Relaxed surfaces of Pd (Fm-3m)

Miller indices refer to the conventional cell with roughly a = 3.9 Å. A slab's termination, or an adsorbate's site, needn't be the most stable one. Unless it was free, the lattice is the bulk crystal's, which may come from another functional.

A (111) slab with H added as an adsorbate (HPd12, net moment 2.7 μB), relaxed in RPBE with the first 6 atoms held:
13
Lattice="0 4.8772 0 -4.2238 2.4386 0 0 0 21.1774" pbc="T T F"
Pd 0 0 5.897
Pd -1.408 2.439 5.897
Pd -2.816 4.877 5.897
Pd -2.816 1.626 8.2
Pd 0 1.626 8.2
Pd -1.408 4.064 8.2
Pd -1.408 0.813 10.486
Pd -2.816 3.251 10.486
Pd 0 3.251 10.487
Pd -4.209 2.447 12.817
Pd -1.408 2.422 12.817
Pd -2.83 4.886 12.817
H -1.404 4.062 13.563

A (111) slab with H added as an adsorbate (HPd12, net moment 2.7 μB), relaxed in RPBE with the first 6 atoms held:
13
Lattice="0 4.8772 0 -4.2238 2.4386 0 0 0 21.1774" pbc="T T F"
Pd 0 0 5.897
Pd -1.408 2.439 5.897
Pd -2.816 4.877 5.897
Pd -2.816 1.626 8.2
Pd 0 1.626 8.2
Pd -1.408 4.064 8.2
Pd -1.408 0.813 10.487
Pd -2.816 3.251 10.482
Pd 0 3.251 10.482
Pd -4.207 2.429 12.823
Pd -1.408 2.458 12.823
Pd -2.833 4.867 12.823
H -1.408 0.813 13.554

A (111) slab with S added as an adsorbate (Pd12S), relaxed in RPBE with the first 6 atoms held:
13
Lattice="0 4.8772 0 -4.2238 2.4386 0 0 0 21.1774" pbc="T T F"
Pd 0 0 5.897
Pd -1.408 2.439 5.897
Pd -2.816 4.877 5.897
Pd -2.816 1.626 8.2
Pd 0 1.626 8.2
Pd -1.408 4.064 8.2
Pd -2.803 3.24 10.501
Pd 0 3.264 10.501
Pd -1.421 5.679 10.501
Pd -1.441 2.451 12.828
Pd 0 4.832 12.828
Pd -2.783 4.89 12.828
S 0 1.619 14.34

A (111) slab with S added as an adsorbate (Pd12S), relaxed in RPBE with the first 6 atoms held:
13
Lattice="0 4.8772 0 -4.2238 2.4386 0 0 0 21.1774" pbc="T T F"
Pd 0 0 5.897
Pd -1.408 2.439 5.897
Pd -2.816 4.877 5.897
Pd -2.816 1.626 8.2
Pd 0 1.626 8.2
Pd -1.408 4.064 8.2
Pd -1.408 0.813 10.464
Pd -2.816 3.251 10.521
Pd 0 3.251 10.521
Pd -4.208 2.43 12.839
Pd -1.408 2.456 12.839
Pd -2.831 4.868 12.839
S -1.408 0.813 14.376
